Relaxed point defects in TlAsO2 (Pbcm)

Each is one defect in a periodic cell, named by the atoms that it adds and removes. Nearby atoms may have rearranged, and its site needn't be the most stable one. Unless it was free, the lattice is the bulk crystal's, which may come from another functional.

One O vacancy (As16O31Tl16, charge +2), loosely relaxed in r2SCAN+rVV10:
63
Lattice="0 0 10.6783 -7.291 -7.3798 5.3392 7.291 -7.3798 5.3392" pbc="T T T"
O -1.825 -4.172 3.945
Tl 1.023 -3.011 3.919
O -4.911 -5.568 5.346
O 2.079 -5.413 5.254
O 5.426 -6.879 6.64
O -2.734 -6.734 6.648
As -3.335 -8.489 6.684
As 4.426 -8.273 6.674
Tl 0.804 -8.065 6.698
Tl -6.564 -7.992 6.676
As -3.769 -5.255 6.686
As 2.907 -4.581 6.659
Tl -0.648 -4.197 6.676
O 1.88 -3.211 6.721
O 2.048 -5.583 7.935
O 5.3 -9.16 8.03
O -2.272 -9.014 8.028
O -4.956 -5.689 7.961
O -1.784 -11.37 9.295
As 4.477 -10.164 9.339
O 1.713 -7.87 9.269
Tl -0.963 -6.658 9.34
As 2.818 -6.562 9.284
O -1.781 -4.151 9.313
Tl 1.012 -10.46 9.366
As -2.906 -10.094 9.425
O -5.573 -7.812 9.43
Tl 6.315 -6.665 9.393
Tl 1.046 -3.014 9.443
As -4.425 -6.554 9.517
O 1.996 -5.622 10.637
O -5.337 -5.42 10.637
O 5.37 -9.304 10.704
O -1.999 -9.151 10.707
Tl -0.992 -11.775 12.005
As 4.482 -8.364 12.006
Tl -6.4 -8.127 12.037
As -2.734 -8.122 12.033
Tl 0.938 -8.069 11.997
O -1.499 -6.914 12.016
O 5.433 -6.945 11.964
As 2.901 -4.779 12.001
Tl -0.915 -4.298 12.013
O 1.975 -3.34 12.072
O 2.004 -5.774 13.27
O 5.372 -9.216 13.362
O -1.996 -9.101 13.391
O -5.342 -5.455 13.362
As -4.405 -6.535 14.521
As -2.877 -10.104 14.641
Tl 6.293 -6.668 14.629
O -1.742 -11.374 14.705
Tl 1.016 -10.437 14.662
As 4.491 -10.16 14.677
O -5.546 -7.791 14.7
Tl -0.938 -6.656 14.703
As 2.83 -6.564 14.711
O 1.731 -7.866 14.867
O 5.301 -9.213 16.029
O -2.235 -9.083 16.075
As 2.761 -11.881 17.35
Tl -1.019 -11.751 17.36
O 1.651 -10.565 17.359

One O vacancy (As16O31Tl16, charge +1, atomic moments summing to 0.4 μB), loosely relaxed in r2SCAN+rVV10:
63
Lattice="0 0 10.6783 -7.291 -7.3798 5.3392 7.291 -7.3798 5.3392" pbc="T T T"
Tl 1.022 -3.044 3.929
O -1.867 -4.164 3.959
O 2.088 -5.381 5.221
O -4.905 -5.595 5.326
O 5.441 -6.887 6.65
O -2.719 -6.725 6.632
As -3.334 -8.463 6.686
As 4.413 -8.258 6.672
Tl 0.77 -8.153 6.711
Tl -6.592 -8.023 6.688
As -3.793 -5.248 6.684
As 2.937 -4.613 6.657
Tl -0.672 -4.145 6.684
O 1.963 -3.208 6.741
O 2.026 -5.628 7.903
O 5.27 -9.165 8.026
O -4.964 -5.752 7.952
O -2.29 -8.964 8.055
O -1.705 -11.328 9.264
As 4.431 -10.155 9.333
O 1.718 -7.846 9.339
Tl -0.941 -6.647 9.332
As 2.82 -6.535 9.282
O -1.82 -4.146 9.312
Tl 1.097 -10.436 9.433
As -2.882 -10.106 9.419
O -5.617 -7.851 9.424
Tl 6.274 -6.632 9.391
Tl 1.048 -3.023 9.438
As -4.431 -6.624 9.501
O -5.299 -5.483 10.633
O 2.043 -5.504 10.587
O 5.295 -9.273 10.697
O -2.021 -9.168 10.735
Tl -0.873 -11.686 11.998
As 4.412 -8.335 12.01
Tl -6.471 -8.148 12.026
As -2.812 -8.139 12.04
Tl 0.861 -8.125 11.979
O -1.636 -6.885 12.03
O 5.381 -6.927 11.981
As 2.939 -4.74 12.001
As -4.451 -4.583 12.001
Tl -0.919 -4.327 12.019
O 2.005 -3.305 12.098
O 2.025 -5.75 13.249
O -5.302 -5.529 13.34
O 5.304 -9.203 13.36
O -2.042 -9.092 13.403
As -4.408 -6.6 14.526
Tl 1.107 -10.416 14.586
Tl 6.264 -6.625 14.632
O -1.659 -11.339 14.702
As 4.458 -10.15 14.687
As -2.854 -10.125 14.67
O -5.59 -7.819 14.713
Tl -0.935 -6.659 14.716
As 2.816 -6.558 14.694
O 1.692 -7.838 14.859
O 5.285 -9.207 16.027
O -2.218 -9.093 16.097
Tl -0.869 -11.72 17.358
O 1.794 -10.604 17.352

One Tl vacancy (As16O32Tl15, charge -1), loosely relaxed in r2SCAN+rVV10:
63
Lattice="0 0 10.6783 -7.291 -7.3798 5.3392 7.291 -7.3798 5.3392" pbc="T T T"
O -1.854 -4.15 3.97
Tl 0.956 -3.043 4.04
O -5.204 -5.548 5.312
O 2.113 -5.485 5.305
O -1.741 -6.97 6.635
O 5.402 -6.922 6.621
As -2.823 -8.284 6.672
As 4.398 -8.302 6.678
Tl 0.932 -8.065 6.669
Tl -6.344 -8.026 6.668
As -4.335 -4.661 6.663
As 2.968 -4.613 6.667
Tl -0.956 -4.498 6.667
O 1.96 -3.23 6.702
O -2.013 -9.223 8.033
O 5.254 -9.175 8.049
O -5.202 -5.614 7.971
O 2.105 -5.573 7.965
O -1.855 -11.542 9.347
As -2.891 -10.184 9.332
O 1.716 -7.79 9.341
O -1.854 -4.151 9.278
Tl 0.945 -3.027 9.293
As 4.413 -10.162 9.361
O -5.452 -7.86 9.378
Tl 6.314 -6.689 9.394
As -4.406 -6.505 9.364
As 2.819 -6.495 9.392
Tl -0.852 -6.789 9.537
Tl 1.018 -10.225 9.612
O -5.27 -5.522 10.65
O 1.968 -5.416 10.612
O -2.081 -9.265 10.702
O 5.252 -9.271 10.72
Tl -0.968 -11.782 12.007
O 2.01 -10.627 12.038
As -2.929 -8.313 12.026
As 4.387 -8.265 12.015
Tl -6.351 -8.088 12.007
O -1.905 -6.942 12.008
O 5.466 -6.93 11.974
As -4.47 -4.567 12.004
As 2.786 -4.543 12.001
Tl -0.98 -4.336 12.006
O 1.752 -3.177 12.021
O -5.257 -5.594 13.313
O 1.953 -5.47 13.346
O -2.081 -9.232 13.371
O 5.234 -9.158 13.394
Tl 1.009 -10.22 14.425
Tl -0.839 -6.778 14.478
O -1.868 -11.565 14.636
Tl 6.319 -6.682 14.616
As -4.398 -6.512 14.649
As 2.841 -6.472 14.604
As -2.896 -10.203 14.701
As 4.407 -10.169 14.677
O -5.449 -7.863 14.692
O 1.771 -7.792 14.718
O -2.02 -9.303 16.043
O 5.252 -9.294 16.062
Tl -0.867 -11.667 17.352
O 1.729 -10.638 17.377

One interstitial O atom (As16O33Tl16, charge -2), loosely relaxed in r2SCAN+rVV10:
65
Lattice="0 0 10.6783 -7.291 -7.3798 5.3392 7.291 -7.3798 5.3392" pbc="T T T"
O -1.654 -4.097 3.922
Tl 1.024 -2.934 4.152
O -5.358 -5.442 5.08
O 2.11 -5.335 5.339
O -4.08 -7.671 5.59
As -4.377 -4.669 6.427
O -1.665 -6.876 6.643
O 5.048 -6.916 6.594
As 4.223 -8.398 6.696
Tl -6.392 -8.08 6.67
As -2.825 -8.16 6.798
Tl 0.899 -8.079 6.759
As 3.014 -4.558 6.75
Tl -0.975 -4.348 6.773
O 2.043 -3.159 6.903
O -5.177 -5.631 7.749
O 5.227 -9.148 8.048
O 2.13 -5.585 8.006
O -1.345 -9.1 8.637
O -5.513 -7.816 9.162
As -4.413 -6.501 9.17
O -2.146 -4.167 9.165
Tl 1.026 -10.44 9.274
As 4.463 -10.232 9.319
Tl 6.281 -6.69 9.32
Tl 0.967 -2.954 9.285
Tl -0.85 -6.693 9.363
As 2.929 -6.407 9.425
As -2.468 -10.105 9.523
O 1.9 -7.769 9.512
O -1.566 -11.594 9.562
O -5.319 -5.436 10.349
O 5.19 -9.299 10.718
O 2.062 -5.362 10.673
O -1.92 -9.564 11.222
O 1.996 -10.615 11.913
O 5.423 -6.935 11.925
Tl -1.032 -4.357 11.934
As 4.345 -8.263 11.981
Tl 0.944 -8.116 12.005
Tl -6.405 -7.884 11.956
O -1.719 -6.983 11.951
Tl -0.86 -11.923 12.055
As 2.796 -4.486 12.105
As -2.823 -8.28 12.163
O 1.669 -3.201 12.176
O 1.97 -5.575 13.339
O 5.133 -9.137 13.38
O -2.13 -8.906 13.741
O -5.802 -7.811 14.411
Tl 0.871 -10.366 14.601
As 4.214 -10.127 14.637
O -1.861 -11.45 14.677
Tl 6.248 -6.791 14.738
As -4.504 -6.694 14.68
Tl -0.904 -6.639 14.728
As 2.858 -6.403 14.723
As -2.877 -10.095 14.931
O 1.813 -7.747 14.867
O 5.105 -9.331 16.042
O -1.954 -9.368 16.33
O 1.621 -10.6 17.074
As 2.651 -11.992 17.207
Tl -0.935 -11.748 17.454
O 1.728 -12.958 18.336

One interstitial O atom (As16O33Tl16, charge -1, atomic moments summing to 0.8 μB), loosely relaxed in r2SCAN+rVV10:
65
Lattice="0 0 10.6783 -7.291 -7.3798 5.3392 7.291 -7.3798 5.3392" pbc="T T T"
O -1.762 -4.128 3.89
Tl 0.99 -2.953 4.068
O 2.064 -5.352 5.318
O -3.975 -7.617 5.701
As -4.442 -4.668 6.431
Tl -6.327 -8.083 6.635
O 5.173 -6.893 6.604
As 4.29 -8.348 6.687
Tl 0.968 -8.1 6.738
As 2.944 -4.57 6.742
Tl -0.962 -4.31 6.704
As -2.69 -8.158 6.794
O -1.541 -6.89 6.78
O 1.937 -3.199 6.909
O -5.27 -5.575 7.793
O 2.105 -5.653 7.978
O 5.212 -9.133 8.07
O -1.781 -9.056 8.426
As -4.392 -6.467 9.141
O -5.395 -7.853 9.163
O -1.998 -4.144 9.184
Tl 0.958 -10.395 9.303
As 4.402 -10.222 9.311
Tl 6.304 -6.684 9.278
Tl 0.957 -2.964 9.339
Tl -0.853 -6.638 9.411
As 2.936 -6.428 9.415
O -1.694 -11.511 9.479
As -2.726 -10.13 9.521
O 1.908 -7.789 9.541
O 1.873 -12.803 10.405
O -5.272 -5.493 10.425
O 2.087 -5.348 10.647
O 5.159 -9.363 10.739
O -2.01 -9.437 11.079
O 1.937 -10.601 11.877
Tl -6.393 -7.994 11.928
O 5.449 -6.956 11.862
As -4.524 -4.641 11.882
Tl -0.931 -11.819 12.041
As 4.357 -8.268 11.979
Tl 0.956 -8.114 12.035
O -1.787 -6.933 12.033
Tl -1.003 -4.337 11.983
As 2.848 -4.536 12.102
As -2.864 -8.254 12.199
O 1.767 -3.213 12.2
O -5.433 -5.611 13.082
O 1.986 -5.626 13.314
O 5.171 -9.103 13.394
O -2.085 -8.983 13.698
O -5.803 -7.802 14.45
Tl 0.93 -10.405 14.634
As 4.305 -10.139 14.645
As -4.578 -6.597 14.583
O -1.863 -11.473 14.734
Tl 6.25 -6.749 14.732
Tl -0.928 -6.643 14.726
As 2.848 -6.428 14.727
As -2.864 -10.1 14.934
O 1.812 -7.782 14.867
O 5.158 -9.315 16.054
O -1.923 -9.388 16.361
O 1.734 -10.643 17.162
Tl -0.924 -11.807 17.429

One interstitial Tl atom (As16O32Tl17, charge +3), loosely relaxed in r2SCAN+rVV10:
65
Lattice="0 0 10.6783 -7.291 -7.3798 5.3392 7.291 -7.3798 5.3392" pbc="T T T"
O -1.904 -4.063 3.843
Tl 0.836 -2.959 3.917
O 1.893 -5.369 5.195
O -4.786 -5.421 5.313
O -1.916 -7.178 6.549
O 5.691 -6.916 6.503
As 4.509 -8.211 6.627
As 2.663 -4.692 6.639
As -2.833 -8.603 6.704
Tl -6.224 -8.034 6.734
Tl 0.733 -7.947 6.688
As -3.684 -4.935 6.703
Tl -0.784 -3.968 6.756
O 1.981 -3.167 6.843
O -4.805 -5.798 7.877
O 1.917 -5.706 7.89
O 5.321 -9.022 8.028
O -1.924 -9.358 8.15
Tl 1.096 -10.257 9.089
O -2.151 -4.1 9.133
As 4.403 -10.053 9.272
Tl -0.978 -6.513 9.27
As -2.955 -10.174 9.423
Tl 6.42 -6.657 9.429
As 2.781 -6.535 9.354
O -2.075 -11.677 9.543
O -5.498 -7.806 9.462
O 1.631 -7.785 9.504
As -4.301 -6.585 9.463
Tl 0.971 -2.91 9.499
O 2.03 -5.378 10.545
O -5.191 -5.428 10.587
O 5.235 -9.276 10.701
O -2.154 -9.498 10.925
O 5.435 -6.9 11.844
Tl -1.952 -12.066 11.885
As 4.358 -8.233 11.945
O -1.546 -7.027 11.86
Tl 0.747 -11.449 11.997
Tl -6.283 -8.063 11.969
As -4.405 -4.576 11.998
As 2.788 -4.646 12.041
Tl -1.034 -4.337 11.953
As -2.799 -8.184 12.059
Tl 0.796 -8.13 12.069
O 2.807 -10.765 12.225
O 1.686 -3.339 12.156
O 1.931 -5.817 13.191
O -5.241 -5.544 13.312
O 5.18 -9.064 13.363
O -2.087 -8.964 13.543
O -2.061 -11.571 14.194
As -2.941 -10.142 14.644
Tl 6.485 -6.901 14.559
As -4.3 -6.507 14.572
As 4.267 -10.023 14.651
As 2.727 -6.573 14.651
O -5.436 -7.758 14.804
O 1.592 -7.83 14.843
Tl -0.996 -6.52 14.765
Tl 0.922 -10.335 14.985
O 5.273 -9.251 16.032
O -1.962 -9.663 16.115
O 1.793 -10.606 17.368
Tl -1.039 -11.889 17.585

One interstitial Tl atom (As16O32Tl17, charge +1), loosely relaxed in r2SCAN+rVV10:
65
Lattice="0 0 10.6783 -7.291 -7.3798 5.3392 7.291 -7.3798 5.3392" pbc="T T T"
O -1.683 -3.965 3.745
Tl 1.148 -2.857 3.973
O 1.997 -5.529 5.228
O -5.104 -5.417 5.334
Tl -0.945 -4.186 6.53
As 4.274 -8.018 6.608
Tl -6.028 -7.659 6.592
O 5.374 -6.714 6.575
As 2.772 -4.561 6.562
O 1.563 -3.326 6.581
As -4.327 -4.469 6.701
As -2.887 -8.282 6.836
O -1.837 -6.905 6.82
Tl 1.069 -8.115 6.922
O 5.118 -8.968 7.937
O 2.022 -5.548 7.914
O -5.16 -5.487 7.982
O -2.008 -9.161 8.161
Tl 1.213 -2.85 9.098
As 4.445 -10.097 9.234
Tl -0.974 -6.522 9.239
O -1.621 -11.521 9.338
Tl 1.011 -10.465 9.347
Tl 6.373 -6.693 9.25
As 2.918 -6.344 9.31
As -2.749 -10.237 9.439
O -5.31 -7.721 9.433
O 1.893 -7.714 9.425
As -4.301 -6.343 9.41
O -1.589 -3.923 9.488
O 5.286 -9.195 10.597
O 2.136 -5.245 10.551
O -5.202 -5.341 10.656
O -1.965 -9.304 10.825
Tl -0.35 -2.971 11.804
As 4.489 -8.22 11.936
Tl 1.017 -8.133 11.94
O -3.091 -7.074 11.917
O 5.601 -6.92 11.919
O 1.875 -10.527 12.035
Tl -6.303 -7.783 12.003
As 3.112 -4.604 11.98
As -4.28 -4.498 11.998
Tl -0.847 -11.668 12.105
As -3.178 -8.769 12.11
O 2.435 -3.05 12.098
Tl -1.238 -5.722 12.456
O 2.084 -5.501 13.222
O 5.293 -9.211 13.257
O -5.17 -5.353 13.364
O -2.008 -9.02 13.51
As 4.471 -10.132 14.614
O 1.818 -7.806 14.572
As 2.866 -6.455 14.575
As -4.191 -6.279 14.626
O -1.701 -11.428 14.746
O -5.098 -7.721 14.68
Tl 6.354 -6.675 14.724
Tl 1.051 -10.333 14.762
As -2.793 -10.114 14.789
Tl -0.755 -6.946 15.177
O 5.049 -8.944 15.902
O -2.015 -9.188 16.171
Tl -0.844 -11.769 17.332
O 2.101 -10.429 17.335

One interstitial Tl atom (As16O32Tl17, charge +2, atomic moments summing to 0.8 μB), loosely relaxed in r2SCAN+rVV10:
65
Lattice="0 0 10.6783 -7.291 -7.3798 5.3392 7.291 -7.3798 5.3392" pbc="T T T"
O -1.83 -4.074 4.045
Tl 1.034 -2.831 3.989
O 2.045 -5.567 5.202
O -5.161 -5.426 5.356
As 2.86 -4.594 6.506
O 1.696 -3.317 6.525
Tl -0.951 -4.272 6.613
As 4.418 -8.125 6.681
Tl -6.115 -7.717 6.653
O 5.525 -6.832 6.728
As -4.371 -4.48 6.717
As -2.832 -8.224 6.808
O -1.731 -6.899 6.789
Tl 1.16 -8.079 6.946
O 5.286 -9.278 7.833
O 2.112 -5.539 7.882
O -5.203 -5.494 8.009
O -1.987 -9.154 8.121
Tl 1.311 -2.741 8.901
O -1.668 -11.493 9.339
As 4.452 -10.07 9.283
Tl 6.383 -6.581 9.291
As 2.943 -6.354 9.299
Tl 0.982 -10.423 9.379
As -2.791 -10.202 9.391
O 1.863 -7.688 9.385
Tl -0.963 -6.565 9.374
As -4.284 -6.33 9.398
O -5.246 -7.743 9.462
O -1.71 -3.942 9.512
O 5.325 -9.061 10.538
O 2.135 -5.253 10.523
O -5.189 -5.356 10.672
O -2.026 -9.258 10.783
Tl -0.308 -3.182 11.437
As 4.459 -8.208 11.924
Tl -6.352 -7.709 11.923
O -2.917 -6.964 11.93
Tl -0.875 -11.657 12.041
Tl 1.021 -8.078 11.982
O 5.505 -6.86 12.015
As -4.335 -4.494 12.044
As 3.02 -4.539 11.952
O 1.837 -10.532 12.061
As -3.162 -8.653 12.081
O 2.121 -3.081 12.057
Tl -1.361 -5.497 12.772
O 5.257 -9.242 13.223
O 2.123 -5.541 13.188
O -5.22 -5.407 13.374
O -2.014 -9.045 13.461
O 1.961 -7.844 14.525
As 4.416 -10.083 14.606
As 2.954 -6.452 14.551
O -1.751 -11.433 14.718
O -5.171 -7.742 14.722
Tl 6.384 -6.641 14.68
As -4.255 -6.301 14.67
Tl 1.028 -10.364 14.751
As -2.804 -10.096 14.759
Tl -0.595 -7.069 15.177
O 5.125 -8.934 15.871
O -2.006 -9.166 16.125
Tl -0.869 -11.686 17.364
O 1.986 -10.466 17.379

One interstitial As atom (As17O32Tl16, charge +5), loosely relaxed in r2SCAN+rVV10:
65
Lattice="0 0 10.6783 -7.291 -7.3798 5.3392 7.291 -7.3798 5.3392" pbc="T T T"
O -1.687 -4.175 3.824
As -2.853 -2.941 3.958
Tl 0.892 -3.16 4.147
O 2.305 -5.372 5.279
O 4.999 -7.057 6.461
As 4.165 -8.674 6.56
Tl 0.998 -7.674 6.582
Tl -0.923 -4.515 6.638
As -2.682 -8.481 6.725
As 3.131 -4.553 6.665
O 2.214 -3.127 6.731
Tl -5.673 -8.306 6.755
O -1.879 -6.995 6.773
O 2.214 -5.535 7.913
O 5.117 -9.208 7.964
O -1.82 -9.373 8.072
O -5.282 -7.853 8.931
O -1.764 -4.145 9.017
Tl 1.003 -10.053 9.174
As -4.456 -6.326 9.206
Tl 0.904 -3.005 9.15
As -2.744 -10.221 9.418
Tl -0.954 -6.708 9.414
As 2.952 -6.302 9.381
O 1.994 -7.689 9.464
Tl 5.958 -6.651 9.583
O -1.57 -11.469 9.772
O 5.275 -9.372 10.628
O 2.073 -5.233 10.587
O 1.802 -12.67 10.653
O -2.086 -9.168 10.745
O -5.387 -5.838 10.688
O 5.492 -6.969 11.681
As 4.431 -8.386 11.895
Tl -6.282 -8.187 11.868
Tl -0.959 -4.409 11.903
As 2.421 -11.675 12.033
Tl -1.042 -11.316 12.037
As -4.5 -4.902 12.046
As 2.797 -4.325 11.988
O 1.505 -3.124 12.039
O 1.073 -10.563 12.063
As -2.924 -8.286 12.124
Tl 0.974 -7.808 12.059
O -1.841 -6.983 12.213
As -0.66 -14.01 12.4
O -2.018 -9.467 13.292
O 5.312 -9.061 13.313
O 2.077 -5.369 13.279
O 1.803 -12.757 13.364
O -5.349 -5.916 13.376
As 4.439 -10.221 14.485
Tl 6.447 -6.7 14.475
O -1.56 -11.603 14.592
Tl -0.941 -6.671 14.634
As 3.079 -6.292 14.555
O 2.1 -7.676 14.671
As -2.71 -10.309 14.775
Tl 1.011 -10.099 14.892
As -4.472 -6.355 14.905
O -5.356 -7.831 15.266
O 5.187 -9.458 15.995
O -1.796 -9.337 16.045
O 1.777 -10.907 17.414
Tl -0.742 -11.684 17.466

One interstitial As atom (As17O32Tl16, charge +3), loosely relaxed in r2SCAN+rVV10:
65
Lattice="0 0 10.6783 -7.291 -7.3798 5.3392 7.291 -7.3798 5.3392" pbc="T T T"
O -2.315 -4.104 3.86
Tl 0.943 -2.986 3.983
As -2.129 -5.556 5.223
O 1.989 -5.439 5.153
As 2.92 -4.584 6.5
O 1.988 -3.146 6.494
As -3.054 -8.545 6.644
O -2.292 -6.946 6.615
O 5.44 -6.938 6.594
As 4.356 -8.252 6.681
Tl 0.952 -8.135 6.727
Tl -6.46 -7.992 6.837
Tl -0.513 -3.863 7.028
O 2.008 -5.459 7.83
O -2.007 -9.252 7.959
O -5.23 -5.631 8.004
O 5.09 -9.048 8.179
O -1.845 -11.601 9.245
O 1.92 -7.749 9.195
Tl -0.973 -6.668 9.233
As 2.886 -6.335 9.179
Tl 0.78 -10.42 9.31
As -2.859 -10.223 9.292
As 4.16 -9.935 9.446
Tl 6.28 -6.71 9.42
As -4.407 -6.51 9.415
O -1.66 -4.134 9.401
O -5.494 -7.831 9.459
As -2.806 -2.856 9.458
Tl 1.141 -2.793 9.536
O 1.995 -5.406 10.495
O -1.986 -9.316 10.64
O 1.9 -12.773 10.666
O -5.22 -5.493 10.72
O 5.191 -9.335 10.823
Tl 1.105 -8.104 11.657
As -2.808 -8.319 11.924
As 2.824 -4.599 11.914
Tl -0.962 -11.8 12.024
Tl -6.234 -7.986 12.034
O -1.667 -7.016 11.998
As -4.28 -4.604 12.028
O 1.762 -3.251 11.982
As 2.787 -11.934 12.087
As 4.428 -8.276 12.145
O 5.501 -6.954 12.05
Tl -0.913 -4.344 12.053
O 1.774 -10.59 12.229
O 1.971 -5.639 13.163
O -2.01 -9.19 13.343
O -4.934 -5.802 13.352
O 5.274 -9.172 13.508
Tl -0.725 -7.161 14.268
O -1.689 -11.512 14.605
As -2.823 -10.236 14.631
O 1.494 -7.768 14.588
As 2.712 -6.522 14.566
Tl 6.347 -6.704 14.723
Tl 0.961 -10.476 14.761
As -4.333 -6.327 14.907
O -4.782 -7.927 15.046
O -2.052 -9.235 15.974
O 5.251 -9.368 16.203
Tl -0.94 -11.812 17.338
O 1.927 -10.706 17.649

One interstitial As atom (As17O32Tl16, charge +4, atomic moments summing to 0.9 μB), loosely relaxed in r2SCAN+rVV10:
65
Lattice="0 0 10.6783 -7.291 -7.3798 5.3392 7.291 -7.3798 5.3392" pbc="T T T"
O -2.19 -4.153 3.816
Tl 0.907 -2.938 3.899
O 1.955 -5.441 5.143
As -2.12 -5.557 5.25
O 5.256 -6.943 6.513
As 2.79 -4.571 6.515
As 4.3 -8.352 6.598
O -2.249 -6.899 6.645
O 1.694 -3.228 6.567
As -3.064 -8.492 6.719
Tl 0.966 -8.189 6.787
Tl -6.469 -7.959 6.822
Tl -0.584 -3.908 6.975
O 1.98 -5.539 7.807
O -5.265 -5.642 8.006
O -2.022 -9.171 8.053
O 5.107 -9.131 8.071
O 2.019 -7.787 9.205
As 2.921 -6.336 9.182
O -1.617 -4.142 9.204
O -1.903 -11.56 9.292
Tl 0.782 -10.456 9.312
Tl -0.946 -6.697 9.261
Tl 6.265 -6.692 9.339
As -2.769 -2.856 9.325
As -2.869 -10.154 9.386
As 4.216 -10.006 9.377
As -4.428 -6.522 9.409
O -5.535 -7.824 9.47
Tl 1.151 -2.746 9.542
O 2.014 -5.402 10.484
O 1.889 -12.737 10.652
O 5.26 -9.372 10.735
O -1.935 -9.286 10.735
O -5.214 -5.501 10.73
Tl 1.1 -8.129 11.621
O 5.545 -6.968 11.924
As 2.866 -4.611 11.903
As -2.759 -8.291 12.017
As 4.479 -8.293 12.027
Tl -6.29 -7.911 12.042
As -4.231 -4.637 12.022
Tl -0.861 -4.325 11.985
O 1.864 -3.222 11.985
As 2.723 -11.888 12.118
Tl -0.983 -11.778 12.053
O -1.619 -6.979 12.115
O 1.611 -10.619 12.256
O 1.959 -5.623 13.157
O 5.335 -9.199 13.381
O -4.857 -5.862 13.358
O -1.95 -9.133 13.45
Tl -0.701 -7.127 14.289
As 2.674 -6.518 14.546
O 1.426 -7.749 14.573
O -1.633 -11.47 14.688
As -2.785 -10.211 14.707
Tl 0.958 -10.5 14.829
Tl 6.29 -6.671 14.775
As -4.318 -6.309 14.95
O -4.734 -7.914 15.159
O 5.274 -9.383 16.08
O -2.061 -9.224 16.075
Tl -0.95 -11.82 17.385
O 1.995 -10.743 17.697

One interstitial As atom (As17O32Tl16, charge +2, atomic moments summing to 0.7 μB), loosely relaxed in r2SCAN+rVV10:
65
Lattice="0 0 10.6783 -7.291 -7.3798 5.3392 7.291 -7.3798 5.3392" pbc="T T T"
O -2.275 -4.085 3.734
Tl 0.93 -3.056 3.988
As -2.115 -5.557 5.102
O 2.128 -5.414 5.163
O 5.392 -6.934 6.538
As 2.938 -4.529 6.546
O 1.933 -3.141 6.532
As -3.115 -8.512 6.6
O -2.372 -6.916 6.563
As 4.323 -8.256 6.684
Tl 1.042 -8.043 6.653
Tl -6.5 -8.009 6.85
Tl -0.579 -3.96 7.044
O 2.018 -5.468 7.837
O -2.04 -9.208 7.915
O -5.377 -5.615 8.047
O 5.095 -8.989 8.194
O -1.79 -11.546 9.17
As -2.869 -10.214 9.228
O 1.864 -7.737 9.209
Tl -1.04 -6.739 9.218
As 2.869 -6.347 9.196
Tl 0.785 -10.359 9.309
As 4.199 -9.946 9.431
Tl 6.259 -6.679 9.398
As -4.503 -6.5 9.411
O -1.671 -4.147 9.413
O -5.574 -7.838 9.481
As -2.835 -2.88 9.455
Tl 1.105 -2.789 9.563
O 2.002 -5.41 10.516
O -2.048 -9.308 10.587
O 1.904 -12.701 10.694
O -5.282 -5.489 10.749
O 5.252 -9.393 10.819
Tl 1.162 -8.042 11.724
As -2.887 -8.31 11.88
O -1.739 -7.035 11.919
As 2.857 -4.599 11.925
Tl -0.985 -11.737 12.028
O 5.522 -6.988 12.024
As -4.287 -4.621 12.039
Tl -0.91 -4.489 12.032
O 1.754 -3.285 12.034
As 4.458 -8.32 12.118
Tl -6.269 -8.003 12.06
As 2.72 -11.867 12.185
O 1.601 -10.585 12.277
O -2.137 -9.287 13.25
O 2.113 -5.695 13.187
O -4.97 -5.781 13.382
O 5.268 -9.189 13.516
Tl -0.513 -7.414 14.286
O -1.731 -11.501 14.606
As -2.894 -10.247 14.609
As 3.038 -6.429 14.604
Tl 6.345 -6.655 14.732
Tl 0.97 -10.407 14.797
O 2.144 -7.874 14.75
As -4.346 -6.27 14.942
O -4.799 -7.867 15.123
O -2.121 -9.222 15.929
O 5.192 -9.4 16.22
Tl -0.933 -11.787 17.31
O 1.98 -10.676 17.668

O in place of one Tl atom (As16O33Tl15, charge -3), loosely relaxed in r2SCAN+rVV10:
64
Lattice="0 0 10.6783 -7.291 -7.3798 5.3392 7.291 -7.3798 5.3392" pbc="T T T"
O -1.854 -4.147 4.075
Tl 0.839 -3.078 4.085
O 2.181 -5.444 5.278
O -5.202 -5.543 5.384
O 5.477 -7.01 6.544
As 4.517 -8.421 6.637
Tl 1.101 -8.129 6.623
O -1.331 -7.072 6.636
Tl -0.831 -4.708 6.613
Tl -6.378 -8.052 6.681
As -2.678 -8.1 6.681
As -4.074 -4.975 6.71
As 3.033 -4.575 6.65
O 2.037 -3.186 6.678
O 5.416 -9.253 8.01
O -5.205 -5.551 8.028
O 2.162 -5.51 7.965
O -2.07 -9.144 8.063
O -1.864 -4.13 9.046
As -3.092 -10.125 9.219
O 2.098 -7.84 9.216
Tl 6.33 -6.406 9.224
Tl 0.793 -3.088 9.232
As 2.995 -6.406 9.336
O -1.989 -11.412 9.375
As 4.494 -10.106 9.393
O -5.548 -7.844 9.393
As -4.457 -6.516 9.422
Tl 1.246 -10.046 10.052
Tl -0.523 -7.295 10.228
O 2.01 -5.513 10.612
O -2.554 -9.229 10.72
O 5.362 -9.131 10.682
O -5.346 -5.581 10.72
O -1.893 -2.05 10.71
O 5.45 -6.786 11.925
Tl -1.034 -11.107 12.028
O 0.194 -8.807 12.016
As -3.427 -8.298 12.047
As 4.438 -8.177 11.983
Tl -6.623 -8.024 12.017
O -2.442 -6.903 12.049
As 2.691 -4.507 11.978
Tl -1.153 -4.441 12.033
O 1.441 -3.319 11.982
O 2.807 -10.695 12.063
O 1.996 -5.529 13.324
O -2.545 -9.227 13.37
O 5.305 -8.976 13.409
O -5.325 -5.617 13.37
Tl -0.512 -7.305 13.794
Tl 1.235 -10.004 14.01
O -2.088 -11.486 14.648
As 4.463 -10.12 14.585
As 3.054 -6.337 14.601
As -4.446 -6.532 14.687
As -3.136 -10.158 14.833
O -5.536 -7.86 14.757
O 2.275 -7.832 14.756
O -2.102 -9.243 16.036
As 2.712 -11.947 17.391
Tl -0.888 -11.51 17.358
O 1.57 -10.692 17.417
Tl -0.924 -13.765 20.109
